Relaxed structures from a DFT study of an O vacancy holding one H in amorphous Ga-Zn oxide (Ga:Zn = 1:2)

They can include metastable forms and reference structures, such as a clean host or a free molecule. Learned potentials proposed many of the starting structures, and made any amorphous part.

A periodic cell (Ga24HO83Zn48, charge +1), relaxed in r2SCAN:
156
Lattice="12.5613 0 0 0 12.5613 0 0 0 12.5613" pbc="T T T"
O 4.568 2.531 0.022
O 11.18 3.137 0.006
Zn 0.379 4.084 0.103
O 5.116 11.949 0.302
O 2.065 12.155 0.327
Zn 6.334 3.184 0.408
Ga 6.701 11.108 0.549
O 7.7 1.702 0.574
O 6.49 9.288 0.57
O 2.942 9.599 0.696
O 11.267 10.826 0.763
O 0.577 7.802 0.939
Ga 8.769 6.413 0.967
O 10.286 7.436 1.127
O 9.093 4.533 1.171
Zn 4.687 8.92 1.196
Zn 3.182 2.546 1.333
O 8.202 11.54 1.531
Zn 0.595 11.64 1.545
Zn 3.674 11.715 1.583
Zn 10.793 3.798 1.801
O 12.309 5.099 1.805
O 4.456 7.204 1.917
O 6.301 4.227 2.021
Ga 11.884 6.912 1.952
Ga 9.962 11.338 1.995
Zn 5.826 6.033 2.119
Zn 1.706 8.916 2.074
Ga 7.953 0.879 2.223
O 9.911 0.614 2.431
O 0.323 0.808 2.482
O 7.77 6.478 2.516
O 3.47 0.876 2.627
O 4.482 10.286 2.712
Ga 8.011 4.315 2.75
O 2.166 3.145 2.947
O 6.456 0.07 3.068
O 1.241 10.699 3.119
O 7.977 2.479 3.289
Ga 11.325 1.22 3.422
Ga 1.839 1.315 3.401
Zn 0.486 4.232 3.407
O 11.411 3.064 3.549
O 10.411 10.459 3.526
Zn 3.948 7.384 3.734
O 12.13 7.465 3.658
Ga 5.846 11.008 3.737
O 2.224 8.239 3.851
Zn 4.906 0.921 3.96
O 9.185 4.87 4.113
Zn 3.179 4.284 4.164
O 4.583 5.547 4.227
Zn 2.966 10.309 4.219
Zn 8.665 6.725 4.301
O 7.079 9.814 4.316
Zn 12.193 11.04 4.254
O 1.504 5.245 4.647
Ga 1.059 7.034 4.814
Zn 8.943 10.324 4.777
O 4.492 11.675 4.866
O 11.474 0.268 4.994
Ga 7.508 2.434 5.069
Zn 10.254 3.615 5.123
Zn 11.291 8.467 5.139
O 1.709 1.048 5.187
O 6.969 6.845 5.295
O 9.362 8.356 5.308
O 4.662 8.492 5.263
O 5.891 1.655 5.399
Ga 6.458 8.586 5.508
Ga 5.731 5.567 5.631
O 12.305 9.973 5.843
O 9.112 2.184 5.865
O 6.844 4.094 5.928
O 3.472 3.476 6.014
Zn 9.765 0.365 6.235
O 12.155 6.981 6.197
O 8.557 11.501 6.216
O 2.739 10.235 6.349
O 2.248 7.192 6.401
Zn 0.058 0.826 6.531
Ga 2.632 1.929 6.499
Zn 5.282 2.917 6.674
Ga 3.478 8.518 6.66
Zn 4.336 11.602 6.747
O 11.281 4.018 6.757
Zn 2.839 5.295 6.782
O 9.224 6.198 7.04
Ga 11.037 5.8 7.104
Ga 8.856 8.014 7.083
Ga 1.014 10.308 7.088
Zn 8.041 4.729 7.344
O 4.775 5.656 7.26
O 7.132 8.73 7.252
O 3.695 0.771 7.513
O 10.949 0.981 7.683
O 1.244 2.051 7.694
Zn 7.609 11.049 7.837
Zn 0.748 7.078 7.894
O 0.819 11.947 7.933
Zn 0.354 3.705 8.107
Zn 10.226 2.712 8.2
O 1.569 5.206 8.222
O 5.696 11.542 8.161
O 4.259 8.542 8.302
O 1.054 8.985 8.406
O 5.579 3.036 8.542
O 9.794 8.637 8.517
O 8.595 3.541 8.631
Zn 6.019 7.705 8.649
Zn 5.172 0.908 8.824
O 11.655 6.283 8.774
Zn 2.137 0.546 8.879
Ga 5.154 4.802 8.916
Zn 11.703 12.422 9.002
O 6.688 5.881 9.225
Ga 9.214 10.211 9.437
O 11.663 3.281 9.519
Zn 2.793 8.874 9.571
Zn 5.261 10.326 9.623
Zn 7.347 2.668 9.729
Zn 10.3 7.338 9.822
Zn 12.369 9.465 9.786
O 10.953 10.865 9.877
Zn 2.116 5.621 10.063
O 3.827 4.73 10.16
O 6.265 8.809 10.204
Zn 11.372 4.981 10.326
O 3.461 10.573 10.291
O 6.295 1.129 10.354
O 3.157 1.199 10.406
O 2.115 7.478 10.64
Ga 7.821 5.509 10.698
O 9.623 5.769 10.698
O 12.49 0.558 10.779
O 9.323 1.768 10.771
Zn 11.238 2.02 10.954
O 11.643 8.12 11.045
Zn 3.418 3.126 11.065
O 0.478 5.5 11.338
O 9.008 9.293 11.275
O 0.763 10.229 11.295
Zn 7.965 0.646 11.408
O 7.327 3.883 11.366
H 8.254 10.763 11.45
O 7.482 11.379 11.422
Zn 4.849 0.803 11.637
Ga 7.306 8.554 11.649
Zn 11.864 11.476 11.598
Zn 1.572 1.089 11.707
Ga 0.651 7.364 11.719
Ga 2.45 10.601 11.817
O 7.569 6.765 12.129
Zn 9.072 3.094 12.241
O 1.868 2.89 12.406
Zn 10.591 8.977 12.464

A periodic cell (Ga24HO83Zn48, charge +1), relaxed in HSE06:
156
Lattice="12.5613 0 0 0 12.5613 0 0 0 12.5613" pbc="T T T"
O 4.57 2.533 0.029
O 11.178 3.142 0.004
Zn 0.38 4.084 0.099
O 5.132 11.954 0.303
O 2.063 12.152 0.323
Zn 6.334 3.191 0.411
Ga 6.711 11.109 0.546
O 7.701 1.705 0.58
O 6.49 9.296 0.564
O 2.943 9.611 0.705
O 11.258 10.838 0.76
O 0.583 7.792 0.94
Ga 8.781 6.417 0.971
O 10.298 7.431 1.13
O 9.095 4.541 1.177
Zn 4.687 8.923 1.2
Zn 3.178 2.542 1.335
O 8.204 11.547 1.53
Zn 0.604 11.642 1.552
Zn 3.685 11.716 1.576
Zn 10.797 3.81 1.795
O 12.312 5.103 1.802
O 4.461 7.206 1.916
O 6.312 4.251 2.012
Ga 11.893 6.912 1.956
Ga 9.962 11.347 1.995
Zn 5.857 6.064 2.096
Zn 1.71 8.909 2.076
Ga 7.951 0.878 2.223
O 9.909 0.618 2.435
O 0.326 0.805 2.491
O 7.783 6.501 2.508
O 3.466 0.874 2.63
Ga 8.01 4.312 2.745
O 4.485 10.289 2.717
O 2.168 3.137 2.954
O 6.465 0.056 3.074
O 1.239 10.694 3.121
O 7.954 2.478 3.281
Ga 11.326 1.22 3.417
Ga 1.841 1.312 3.403
Zn 0.491 4.225 3.392
O 11.411 3.059 3.54
O 10.402 10.473 3.525
Zn 3.946 7.369 3.733
O 12.133 7.462 3.66
Ga 5.846 11 3.742
O 2.225 8.229 3.852
Zn 4.914 0.9 3.961
O 9.171 4.867 4.108
Zn 3.162 4.286 4.181
O 4.569 5.543 4.243
Zn 2.968 10.3 4.221
Zn 8.655 6.725 4.299
O 7.07 9.809 4.33
Zn 12.185 11.036 4.259
O 1.49 5.245 4.634
Ga 1.061 7.027 4.81
Zn 8.935 10.317 4.784
O 4.499 11.664 4.871
O 11.478 0.275 4.987
Ga 7.495 2.433 5.058
Zn 10.255 3.611 5.109
Zn 11.294 8.46 5.146
O 1.715 1.053 5.185
O 6.958 6.842 5.282
O 9.364 8.355 5.317
O 4.66 8.484 5.269
O 5.883 1.665 5.398
Ga 6.452 8.577 5.513
Ga 5.726 5.568 5.63
O 9.102 2.188 5.839
O 12.313 9.969 5.844
O 6.837 4.095 5.908
O 3.459 3.478 6.025
Zn 9.767 0.378 6.223
O 12.155 6.973 6.192
O 8.558 11.514 6.211
O 2.249 7.188 6.396
O 2.739 10.228 6.355
Zn 0.057 0.82 6.532
Ga 2.624 1.933 6.498
Zn 5.276 2.938 6.666
O 11.275 4.027 6.749
Ga 3.475 8.513 6.658
Zn 2.851 5.303 6.807
Zn 4.328 11.613 6.75
O 9.224 6.195 7.029
Ga 11.033 5.804 7.101
Ga 8.847 8.006 7.084
Ga 1.016 10.303 7.089
O 7.124 8.698 7.25
Zn 8.066 4.701 7.302
O 4.788 5.632 7.266
O 3.689 0.783 7.51
O 10.948 0.973 7.681
O 1.239 2.056 7.687
Zn 7.614 11.09 7.838
Zn 0.742 7.079 7.882
O 0.822 11.943 7.927
Zn 0.351 3.712 8.1
Zn 10.238 2.711 8.199
O 1.567 5.213 8.232
O 5.69 11.553 8.168
O 4.247 8.521 8.299
O 1.054 8.984 8.405
O 5.586 3.033 8.536
O 9.776 8.625 8.518
O 8.589 3.517 8.595
Zn 6.014 7.709 8.665
Zn 5.184 0.922 8.815
O 11.649 6.286 8.765
Zn 2.137 0.565 8.867
Ga 5.162 4.79 8.929
Zn 11.708 12.413 8.997
O 6.661 5.888 9.267
Ga 9.214 10.2 9.436
O 11.662 3.288 9.515
Zn 2.796 8.866 9.573
Zn 5.263 10.337 9.635
Zn 7.363 2.675 9.737
Zn 10.305 7.339 9.824
Zn 12.377 9.46 9.798
O 10.954 10.855 9.868
Zn 2.127 5.628 10.069
O 3.822 4.712 10.155
O 6.272 8.821 10.21
Zn 11.371 4.989 10.317
O 3.466 10.554 10.311
O 6.297 1.132 10.357
O 3.148 1.197 10.41
Ga 7.813 5.519 10.711
O 9.611 5.766 10.679
O 2.114 7.478 10.654
O 12.476 0.564 10.781
O 9.316 1.773 10.769
Zn 11.23 2.03 10.951
Zn 3.415 3.119 11.079
O 11.649 8.113 11.051
O 0.477 5.499 11.338
O 9.01 9.293 11.281
O 0.763 10.235 11.3
Zn 7.958 0.652 11.414
O 7.334 3.89 11.37
O 7.504 11.377 11.429
H 8.267 10.76 11.454
Zn 4.854 0.811 11.64
Zn 11.856 11.474 11.587
Zn 1.567 1.083 11.703
Ga 0.651 7.353 11.725
Ga 7.31 8.561 11.652
Ga 2.446 10.597 11.823
O 7.584 6.777 12.137
Zn 9.071 3.093 12.243
O 1.865 2.882 12.414
Zn 10.594 8.973 12.467

A periodic cell (Ga24HO83Zn48, charge +1), relaxed in r2SCAN:
156
Lattice="12.5613 0 0 0 12.5613 0 0 0 12.5613" pbc="T T T"
O 4.67 2.686 0.085
Zn 0.394 4.047 0.061
Zn 10.826 8.962 0.094
Ga 6.905 11.021 0.185
O 5.38 12.006 0.227
O 2.208 12.13 0.358
Zn 6.326 3.645 0.494
O 6.423 9.293 0.537
O 2.836 9.451 0.583
O 7.489 1.848 0.652
O 11.398 10.895 0.705
Ga 8.891 6.345 0.949
O 0.525 7.827 0.927
O 10.433 7.293 1.064
O 8.317 11.669 1.145
O 9.106 4.462 1.223
Zn 4.598 8.98 1.172
Zn 3.268 2.622 1.4
Zn 0.677 11.622 1.522
Zn 3.895 11.892 1.465
Zn 10.84 3.718 1.741
O 12.377 5.013 1.796
Ga 9.996 11.408 1.841
Ga 11.959 6.81 1.983
O 4.577 7.272 1.963
Zn 1.706 8.903 2.073
Ga 7.933 0.909 2.183
O 6.372 4.485 2.177
Zn 6.14 6.389 2.189
O 9.901 0.657 2.375
O 0.368 0.78 2.495
O 8.007 6.728 2.519
O 4.413 10.379 2.636
O 3.581 0.916 2.655
Ga 8.078 4.271 2.825
O 2.183 3.096 3
O 1.25 10.667 3.119
O 6.577 12.559 3.092
Ga 11.341 1.195 3.392
Ga 1.904 1.261 3.426
O 7.964 2.472 3.352
Zn 0.492 4.147 3.414
O 10.373 10.497 3.388
O 11.382 3.035 3.547
Zn 3.893 7.267 3.728
O 12.079 7.36 3.7
Ga 5.842 10.957 3.662
O 2.177 8.125 3.793
Zn 5.008 0.875 4.019
O 9.154 4.883 4.208
Zn 2.994 10.335 4.202
Zn 12.172 10.993 4.198
Zn 3.133 4.194 4.293
O 7.08 9.78 4.29
O 4.48 5.501 4.35
Zn 8.702 6.759 4.371
O 1.426 5.15 4.71
Zn 8.967 10.24 4.662
Ga 1.046 6.954 4.82
O 4.591 11.639 4.894
O 11.422 0.228 4.96
Zn 10.283 3.623 5.145
O 1.72 0.961 5.202
Ga 7.526 2.522 5.156
O 6.914 6.786 5.234
Zn 11.323 8.425 5.191
O 4.6 8.523 5.18
O 5.975 1.628 5.446
O 9.391 8.387 5.425
Ga 6.39 8.512 5.423
Ga 5.706 5.474 5.674
O 12.322 9.96 5.803
O 9.143 2.181 5.908
Zn 9.715 0.354 6.149
O 3.428 3.412 6.123
O 6.853 4.079 6.077
O 12.144 6.97 6.252
O 2.748 10.244 6.295
O 8.719 11.306 6.279
O 2.248 7.145 6.352
Zn 12.531 0.739 6.531
Ga 2.558 1.853 6.578
Ga 3.452 8.499 6.627
Zn 5.2 2.651 6.831
O 11.189 4.1 6.804
Zn 2.842 5.269 6.818
Zn 4.256 11.645 6.8
Ga 1.034 10.306 7.063
Ga 10.961 5.88 7.183
O 9.162 6.364 7.232
Ga 8.801 8.186 7.215
O 7.048 8.81 7.16
Zn 7.172 11.03 7.2
O 4.76 5.648 7.297
O 3.849 0.883 7.461
Zn 7.957 4.872 7.519
O 1.07 2.056 7.635
O 10.816 0.833 7.726
Zn 0.779 7.096 7.904
O 0.7 11.938 7.867
Zn 0.283 3.766 8.046
O 5.652 11.334 8.148
Zn 10.162 2.647 8.195
O 1.531 5.224 8.246
O 4.257 8.375 8.241
O 1.277 8.963 8.344
Zn 6.015 7.724 8.638
H 11.454 10.117 8.557
Zn 11.232 11.784 8.645
O 5.494 3.052 8.67
O 8.58 3.571 8.691
O 11.596 6.441 8.828
Ga 5.115 4.832 8.946
O 9.29 8.838 8.88
Zn 1.421 0.746 9.143
O 6.725 5.856 9.194
Zn 4.689 1.103 9.26
O 11.599 3.335 9.469
Zn 2.966 8.845 9.588
Zn 7.274 2.656 9.697
Zn 12.523 9.509 9.686
Zn 10.286 7.479 9.921
Zn 5.554 10.463 9.899
Zn 2.115 5.628 10.077
O 2.962 1.379 10.229
O 3.835 4.786 10.242
O 6.461 8.71 10.215
O 6.369 1.046 10.286
Zn 11.324 5.02 10.307
Ga 8.938 10.06 10.261
O 10.123 11.483 10.314
O 3.682 10.453 10.413
O 2.099 7.498 10.624
Zn 8.31 0.245 10.7
O 0.105 0.687 10.746
Ga 7.855 5.456 10.675
O 9.344 1.749 10.781
O 9.622 5.858 10.767
Zn 11.273 2.013 10.866
O 7.435 11.101 10.862
O 11.722 8.289 11.023
Zn 3.461 3.124 11.108
O 0.795 10.518 11.074
O 0.442 5.51 11.332
O 7.31 3.862 11.363
Zn 11.797 11.629 11.44
Ga 0.652 7.359 11.709
O 9.029 8.952 11.726
Zn 1.704 1.104 11.833
Ga 7.242 8.306 11.8
Ga 2.478 10.601 11.777
Zn 5.851 1.179 12.16
Zn 8.969 2.925 12.279
O 7.48 6.54 12.255
O 1.943 2.919 12.495
O 11.184 3.099 12.512

A periodic cell (Ga24HO83Zn48, charge +1), relaxed in HSE06:
156
Lattice="12.5613 0 0 0 12.5613 0 0 0 12.5613" pbc="T T T"
O 4.677 2.691 0.095
Zn 0.395 4.05 0.06
Zn 10.826 8.954 0.092
Ga 6.912 11.023 0.186
O 5.395 12.012 0.237
O 2.211 12.127 0.354
Zn 6.328 3.649 0.497
O 6.423 9.301 0.527
O 2.838 9.459 0.589
O 7.494 1.855 0.664
O 11.392 10.902 0.707
O 0.53 7.815 0.924
Ga 8.886 6.363 0.983
O 10.442 7.285 1.065
O 8.32 11.672 1.147
O 9.104 4.483 1.242
Zn 4.599 8.976 1.176
Zn 3.269 2.623 1.407
Zn 0.686 11.628 1.528
Zn 3.901 11.893 1.466
Zn 10.841 3.744 1.737
O 12.384 5.018 1.793
Ga 9.997 11.414 1.843
Ga 11.966 6.811 1.982
O 4.578 7.27 1.966
Zn 1.708 8.894 2.073
Ga 7.93 0.897 2.184
O 6.394 4.51 2.171
Zn 6.154 6.407 2.188
O 9.899 0.658 2.379
O 0.374 0.781 2.505
O 8.003 6.817 2.517
O 4.414 10.38 2.64
O 3.579 0.917 2.66
Ga 8.075 4.235 2.825
O 2.189 3.092 3.009
O 1.247 10.661 3.118
O 6.581 12.541 3.094
Ga 11.342 1.199 3.386
Ga 1.908 1.263 3.431
O 7.935 2.457 3.357
Zn 0.499 4.14 3.401
O 10.366 10.505 3.386
O 11.381 3.035 3.537
Zn 3.892 7.257 3.73
O 12.083 7.354 3.697
Ga 5.839 10.946 3.665
O 2.175 8.111 3.791
Zn 5.021 0.856 4.023
O 9.135 4.883 4.192
Zn 2.991 10.334 4.204
Zn 12.166 10.991 4.2
Zn 3.12 4.197 4.312
O 7.068 9.772 4.303
O 4.478 5.493 4.361
Zn 8.679 6.761 4.362
O 1.417 5.149 4.701
Zn 8.959 10.229 4.663
Ga 1.046 6.946 4.814
O 11.431 0.235 4.949
O 4.596 11.629 4.898
Zn 10.276 3.627 5.131
O 1.73 0.97 5.204
Ga 7.517 2.519 5.165
O 6.904 6.783 5.247
Zn 11.325 8.419 5.189
O 4.598 8.512 5.19
O 9.393 8.384 5.433
Ga 6.383 8.505 5.43
O 5.968 1.635 5.451
Ga 5.701 5.47 5.679
O 12.325 9.956 5.801
O 9.142 2.18 5.879
Zn 9.722 0.358 6.132
O 3.417 3.414 6.136
O 6.848 4.079 6.075
O 12.142 6.962 6.241
O 2.247 7.14 6.346
O 2.744 10.237 6.298
O 8.712 11.319 6.264
Zn 12.536 0.733 6.53
Ga 2.556 1.853 6.584
Ga 3.444 8.496 6.627
Zn 5.191 2.659 6.834
O 11.186 4.111 6.791
Zn 2.85 5.276 6.838
Zn 4.253 11.65 6.805
Ga 1.031 10.301 7.063
Ga 10.958 5.884 7.177
O 9.163 6.365 7.236
Ga 8.801 8.183 7.214
O 7.05 8.801 7.159
Zn 7.173 11.015 7.191
O 4.768 5.631 7.308
O 3.849 0.891 7.461
Zn 7.959 4.869 7.523
O 1.071 2.057 7.635
O 10.817 0.827 7.71
Zn 0.776 7.094 7.886
O 0.701 11.932 7.864
Zn 0.28 3.769 8.034
O 5.654 11.319 8.141
Zn 10.17 2.644 8.182
O 4.25 8.355 8.235
O 1.53 5.225 8.253
O 1.282 8.957 8.337
H 11.459 10.101 8.545
Zn 6.012 7.725 8.646
Zn 11.224 11.776 8.63
O 5.491 3.052 8.678
O 8.567 3.532 8.652
O 11.598 6.447 8.813
O 9.289 8.85 8.873
Ga 5.118 4.827 8.96
Zn 1.404 0.754 9.147
O 6.717 5.85 9.214
Zn 4.684 1.125 9.264
O 11.595 3.34 9.457
Zn 2.971 8.837 9.586
Zn 7.274 2.664 9.707
Zn 12.542 9.503 9.691
Zn 10.29 7.486 9.908
Zn 5.549 10.456 9.893
Zn 2.12 5.636 10.08
O 2.959 1.389 10.23
O 3.834 4.783 10.247
O 6.462 8.707 10.22
O 6.373 1.047 10.292
Zn 11.328 5.031 10.29
Ga 8.947 10.06 10.263
O 10.129 11.477 10.301
O 3.68 10.439 10.425
O 2.096 7.5 10.633
Zn 8.306 0.244 10.687
Ga 7.852 5.471 10.691
O 9.614 5.86 10.717
O 0.102 0.697 10.755
O 9.345 1.742 10.781
Zn 11.271 2.028 10.862
O 7.447 11.095 10.867
O 11.727 8.284 11.023
Zn 3.46 3.128 11.129
O 0.796 10.528 11.073
O 0.44 5.507 11.329
O 7.326 3.872 11.37
Zn 11.796 11.633 11.441
Ga 0.648 7.35 11.71
O 9.031 8.958 11.724
Zn 1.709 1.103 11.829
Ga 7.249 8.316 11.801
Ga 2.474 10.595 11.781
Zn 5.856 1.183 12.166
Zn 8.973 2.919 12.277
O 7.5 6.556 12.26
O 1.944 2.916 12.506
O 11.176 3.106 12.515

A periodic cell (Ga24HO83Zn48, charge +1), relaxed in r2SCAN:
156
Lattice="12.5613 0 0 0 12.5613 0 0 0 12.5613" pbc="T T T"
O 4.691 2.643 0.059
O 11.217 3.032 0.079
Zn 0.43 4.011 0.147
Ga 7.009 11.031 0.249
O 5.417 11.943 0.236
O 2.202 12.105 0.349
O 6.492 9.264 0.376
Zn 6.367 3.559 0.489
O 7.585 1.701 0.555
O 2.937 9.43 0.645
Ga 8.926 6.279 0.786
O 11.258 10.783 0.78
O 0.638 7.735 0.983
O 10.393 7.34 1.054
O 9.104 4.407 1.16
Zn 4.732 8.997 1.182
Zn 3.235 2.6 1.324
Zn 3.915 11.869 1.451
O 8.183 11.495 1.591
Zn 0.719 11.641 1.569
Zn 10.808 3.736 1.824
O 12.329 5.034 1.833
Ga 11.93 6.853 1.976
O 4.623 7.306 2.004
Ga 9.958 11.336 1.995
Zn 6.139 6.337 2.129
Zn 1.75 8.883 2.094
Ga 7.928 0.873 2.194
O 6.331 4.418 2.161
O 9.905 0.632 2.385
O 8.038 6.532 2.422
O 0.318 0.79 2.482
O 3.497 0.94 2.573
O 4.487 10.389 2.627
Ga 8.076 4.348 2.789
O 2.155 3.179 2.94
O 6.465 0.148 3.125
O 1.238 10.682 3.15
O 7.988 2.49 3.284
Ga 11.309 1.205 3.417
Ga 1.846 1.347 3.36
Zn 0.447 4.226 3.481
O 11.385 3.043 3.599
O 10.392 10.502 3.559
O 12.085 7.419 3.69
Ga 5.866 11.05 3.675
Zn 3.937 7.371 3.757
O 2.202 8.203 3.869
Zn 4.866 0.944 3.963
Zn 3.109 4.267 4.226
O 9.169 4.881 4.198
Zn 2.978 10.381 4.189
Zn 8.712 6.771 4.296
O 7.077 9.858 4.307
Zn 12.174 11.06 4.26
O 4.404 5.592 4.423
O 1.429 5.231 4.743
Zn 8.928 10.382 4.828
O 4.478 11.683 4.823
Ga 1.025 7.037 4.859
O 11.39 0.316 5.032
Ga 7.424 2.453 5.029
O 6.872 6.848 5.045
O 1.697 1.074 5.136
Zn 11.252 8.483 5.141
Zn 10.254 3.608 5.183
O 4.625 8.588 5.25
O 5.83 1.664 5.412
O 9.32 8.4 5.356
Ga 6.436 8.584 5.436
Ga 5.715 5.578 5.654
O 12.25 9.996 5.84
O 8.967 2.312 5.983
O 6.767 4.085 5.955
O 3.444 3.52 6.106
O 12.126 7.043 6.245
Zn 9.661 0.491 6.302
O 8.511 11.573 6.256
O 2.223 7.246 6.448
O 2.68 10.307 6.353
Ga 2.555 1.966 6.477
Zn 12.488 0.881 6.55
Ga 3.429 8.608 6.63
Zn 4.346 11.732 6.7
Zn 5.219 2.822 6.763
O 11.252 4.1 6.772
Zn 2.824 5.357 6.798
O 9.164 6.203 7.011
Ga 10.985 5.867 7.136
Ga 8.817 8.031 7.138
Ga 0.953 10.341 7.081
Zn 8.191 4.543 7.179
O 7.028 8.579 7.213
O 4.819 5.797 7.35
O 3.624 0.826 7.492
O 1.113 2.091 7.613
O 10.816 1.039 7.795
Zn 0.696 7.103 7.946
Zn 7.625 11.179 7.913
O 0.677 11.979 7.907
Zn 0.243 3.76 8.043
O 1.514 5.235 8.225
O 5.635 11.586 8.166
O 4.211 8.608 8.304
Zn 5.832 7.476 8.408
O 0.968 9.034 8.421
O 5.487 3.048 8.612
O 9.629 8.695 8.608
Zn 10.081 2.627 8.671
Zn 1.953 0.626 8.816
O 8.537 3.767 8.836
O 11.553 6.36 8.824
Ga 5.107 4.813 8.979
Zn 11.588 12.384 9.024
Zn 4.867 0.82 9.133
O 6.59 5.896 9.367
Zn 5.064 10.239 9.392
H 7.145 9.172 9.451
O 11.696 3.345 9.593
Zn 2.662 8.847 9.554
Zn 7.168 2.732 9.677
Zn 12.308 9.495 9.84
Ga 9.07 10.277 9.775
Zn 10.203 7.431 9.963
O 6.439 8.792 10.017
O 10.861 10.89 10.01
Zn 2.068 5.536 10.081
O 3.13 1.22 10.223
O 3.781 4.687 10.21
O 6.424 1.07 10.289
O 3.431 10.471 10.311
Zn 11.389 5.064 10.364
O 9.521 1.76 10.641
Ga 7.893 5.381 10.607
O 2.102 7.414 10.616
Zn 8.259 0.418 10.799
O 0.037 0.525 10.751
O 9.655 5.781 10.921
Zn 11.475 2.042 11.037
Zn 3.507 3.006 11.047
O 11.713 8.108 11.081
O 9.101 8.87 11.231
O 0.756 10.272 11.318
O 7.995 11.229 11.271
O 7.355 3.81 11.385
O 0.494 5.453 11.404
Zn 1.74 0.991 11.671
Ga 7.379 8.358 11.652
Zn 11.876 11.523 11.662
Ga 0.69 7.321 11.761
Ga 2.461 10.522 11.85
O 7.488 6.585 12.145
Zn 5.815 1.107 12.152
Zn 9.046 2.893 12.242
O 1.925 2.809 12.406
Zn 10.679 8.96 12.521

A periodic cell (Ga24HO83Zn48, charge +1), relaxed in HSE06:
156
Lattice="12.5613 0 0 0 12.5613 0 0 0 12.5613" pbc="T T T"
O 4.709 2.633 0.046
O 11.158 3.027 0.053
Zn 0.399 3.996 0.122
O 5.478 11.961 0.203
Ga 7.051 11.034 0.255
O 2.324 12.144 0.309
O 6.493 9.276 0.364
Zn 6.381 3.546 0.508
O 7.577 1.736 0.603
O 2.934 9.444 0.675
O 11.055 10.69 0.691
Ga 8.863 6.294 0.886
O 0.63 7.698 0.98
O 10.362 7.308 1.063
O 9.064 4.427 1.197
Zn 4.739 9.007 1.195
Zn 3.246 2.614 1.306
Zn 4.033 11.934 1.449
O 8.148 11.499 1.653
Zn 1.053 11.771 1.679
Zn 10.779 3.749 1.798
O 12.305 5.029 1.806
Ga 11.909 6.846 1.968
O 4.6 7.32 2.016
Ga 9.935 11.315 1.986
Zn 1.74 8.846 2.087
Ga 7.924 0.865 2.213
O 6.322 4.398 2.187
Zn 6.074 6.294 2.183
O 9.919 0.616 2.371
O 0.37 0.843 2.489
O 7.97 6.571 2.477
O 3.5 0.972 2.588
O 4.509 10.42 2.621
Ga 8.057 4.313 2.819
O 2.185 3.234 2.924
O 6.447 0.158 3.137
O 1.25 10.677 3.183
O 7.981 2.469 3.312
Ga 11.322 1.203 3.386
Ga 1.872 1.44 3.386
Zn 0.442 4.241 3.445
O 11.384 3.039 3.565
O 10.386 10.514 3.564
O 12.074 7.411 3.678
Ga 5.874 11.057 3.689
Zn 3.927 7.386 3.775
O 2.186 8.2 3.873
Zn 4.868 0.941 3.997
Zn 3.103 4.321 4.242
O 9.142 4.875 4.21
Zn 2.994 10.379 4.2
Zn 8.682 6.765 4.323
O 7.062 9.859 4.333
Zn 12.162 11.066 4.264
O 4.44 5.605 4.409
O 1.413 5.241 4.716
Zn 8.918 10.378 4.828
O 4.481 11.677 4.832
Ga 1.013 7.037 4.853
O 11.423 0.332 5.006
O 1.719 1.128 5.141
Ga 7.429 2.434 5.057
O 6.865 6.857 5.112
Zn 11.25 8.497 5.123
Zn 10.265 3.595 5.156
O 4.615 8.603 5.263
O 5.835 1.661 5.447
O 9.319 8.404 5.358
Ga 6.42 8.594 5.463
Ga 5.714 5.574 5.672
O 12.26 10 5.841
O 8.991 2.297 5.962
O 6.766 4.082 5.956
O 3.451 3.552 6.112
O 12.133 7.064 6.227
O 8.512 11.588 6.246
Zn 9.693 0.482 6.28
O 2.229 7.239 6.444
O 2.679 10.303 6.369
Ga 2.559 2.008 6.489
Zn 12.501 0.877 6.554
Ga 3.418 8.607 6.639
O 11.28 4.133 6.718
Zn 4.331 11.742 6.706
Zn 5.226 2.847 6.774
Zn 2.836 5.372 6.844
O 9.173 6.218 7
Ga 10.993 5.882 7.104
Ga 8.806 8.039 7.128
Ga 0.952 10.335 7.089
Zn 8.219 4.551 7.153
O 7.02 8.579 7.232
O 4.829 5.786 7.37
O 3.624 0.851 7.478
O 1.117 2.106 7.613
O 10.84 1 7.786
Zn 0.691 7.113 7.935
Zn 7.638 11.245 7.918
O 0.694 11.978 7.905
Zn 0.223 3.769 8.027
O 1.506 5.239 8.234
O 5.618 11.589 8.171
O 4.205 8.591 8.305
Zn 5.826 7.461 8.413
O 0.981 9.038 8.432
O 5.466 3.056 8.631
O 9.607 8.724 8.585
Zn 10.071 2.571 8.666
Zn 1.968 0.64 8.786
O 8.531 3.69 8.758
O 11.558 6.366 8.788
Ga 5.099 4.811 9.011
Zn 11.616 12.365 9.042
Zn 4.861 0.824 9.127
O 6.565 5.893 9.415
H 7.151 9.113 9.432
Zn 5.068 10.224 9.384
O 11.678 3.329 9.572
Zn 2.672 8.823 9.571
Zn 7.167 2.748 9.669
Ga 9.101 10.268 9.789
Zn 10.204 7.437 9.917
Zn 12.35 9.498 9.885
O 6.438 8.788 10.009
O 10.888 10.866 10.004
Zn 2.054 5.533 10.092
O 3.125 1.227 10.206
O 3.766 4.687 10.223
O 6.439 1.063 10.253
Zn 11.362 5.056 10.318
O 3.453 10.43 10.336
Zn 8.246 0.307 10.537
O 9.499 1.694 10.598
O 2.084 7.406 10.637
Ga 7.865 5.405 10.661
O 0.008 0.507 10.801
O 9.626 5.78 10.801
Zn 11.436 2.026 11.015
Zn 3.511 3 11.056
O 11.704 8.096 11.076
O 9.071 8.822 11.179
O 8.075 11.203 11.318
O 7.369 3.804 11.389
O 0.462 5.436 11.385
O 0.773 10.301 11.357
Zn 1.728 0.996 11.638
Ga 7.363 8.358 11.647
Zn 11.846 11.494 11.715
Ga 0.66 7.293 11.76
Ga 2.483 10.515 11.863
Zn 5.889 1.124 12.13
Zn 9.03 2.818 12.215
O 7.493 6.594 12.178
O 1.915 2.805 12.406
Zn 10.604 8.916 12.499
